Relaxed point defects in AuZn (P63/mmc)

Each is one defect in a periodic cell, named by the atoms that it adds and removes. Nearby atoms may have rearranged, and its site needn't be the most stable one. Unless it was free, the lattice is the bulk crystal's, which may come from another functional.

One Au vacancy (Au23Zn24), relaxed in r2SCAN:
47
Lattice="7.9065 0 -5.4268 -3.9532 6.8472 -5.4268 3.9532 6.8472 5.4268" pbc="T T T"
Au 3.953 6.847 -8.172
Zn 3.983 4.578 -6.761
Zn 1.973 7.956 -6.761
Zn 5.904 8.008 -6.761
Au 1.977 3.424 -5.427
Au 5.967 3.375 -5.425
Au -0.061 6.84 -5.425
Au 3.953 6.847 -5.406
Au 5.954 10.327 -5.425
Zn 7.919 2.142 -4.122
Zn 3.954 2.286 -4.071
Zn 1.945 5.71 -4.065
Zn 5.942 5.677 -4.065
Zn -2.104 5.765 -4.122
Zn 0.003 9.127 -4.071
Zn 7.903 9.128 -4.071
Zn 3.973 9.154 -4.065
Zn 6.045 12.634 -4.122
Au 3.953 0 -2.713
Au -1.977 3.424 -2.713
Au 1.956 3.391 -2.714
Au 5.947 3.389 -2.713
Au -0.039 6.849 -2.713
Au 3.953 6.847 -2.713
Au 7.945 6.845 -2.714
Au 1.959 10.305 -2.714
Au 5.951 10.303 -2.713
Zn 3.934 4.54 -1.362
Zn 0.004 4.566 -1.355
Zn 7.904 4.567 -1.355
Zn 1.965 8.018 -1.362
Zn 5.961 7.984 -1.362
Zn 3.952 11.408 -1.355
Zn 1.862 1.06 -1.304
Zn 10.011 7.93 -1.304
Zn -0.013 11.552 -1.304
Au 1.953 3.367 -0.002
Au 5.93 3.424 0
Au 0 6.847 0
Au 3.953 6.847 -0.021
Au 7.967 6.855 -0.002
Au 1.94 10.319 -0.002
Zn 2.003 5.686 1.334
Zn 5.934 5.738 1.334
Zn 3.923 9.117 1.334
Au 1.977 3.424 2.713
Au 3.953 6.847 2.745

One Zn vacancy (Au24Zn23), relaxed in r2SCAN:
47
Lattice="7.9065 0 -5.4268 -3.9532 6.8472 -5.4268 3.9532 6.8472 5.4268" pbc="T T T"
Au 3.961 6.883 -8.154
Zn 3.987 4.584 -6.784
Zn 1.982 7.975 -6.807
Zn 5.938 8 -6.807
Au 7.899 0.035 -5.413
Au 2.003 3.425 -5.43
Au 5.964 3.413 -5.413
Au 0.015 6.838 -5.426
Au 3.97 6.867 -5.428
Au 1.985 10.247 -5.428
Au 5.905 10.275 -5.428
Zn 3.989 2.286 -4.072
Zn -1.997 5.736 -4.072
Zn 1.996 5.695 -4.07
Zn 5.945 5.673 -4.069
Zn -0.036 9.133 -4.069
Zn 7.906 9.151 -4.07
Zn 5.951 12.583 -4.069
Zn 3.953 9.13 -4.036
Au -1.951 3.428 -2.713
Au 1.968 3.399 -2.713
Au 5.956 3.399 -2.727
Au 9.849 3.413 -2.727
Au 0.015 6.838 -2.715
Au 3.965 6.824 -2.711
Au 7.907 6.865 -2.715
Au 1.951 10.272 -2.711
Au 5.944 10.293 -2.711
Zn 3.953 4.526 -1.357
Zn 7.892 4.566 -1.38
Zn 1.987 7.995 -1.357
Zn 5.919 7.995 -1.357
Zn -0.034 11.432 -1.357
Zn 3.953 11.4 -1.357
Zn 1.971 1.128 -1.333
Zn 0.014 4.566 -1.333
Zn 9.875 8 -1.333
Au 1.95 3.399 0.013
Au 3.941 6.824 -0.003
Au 7.891 6.838 0.001
Au 0 6.865 0.001
Au 1.963 10.293 -0.003
Zn 3.953 9.13 1.323
Zn 1.961 5.673 1.355
Zn 5.911 5.695 1.357
Au 7.891 6.838 2.712
Au 3.937 6.867 2.714
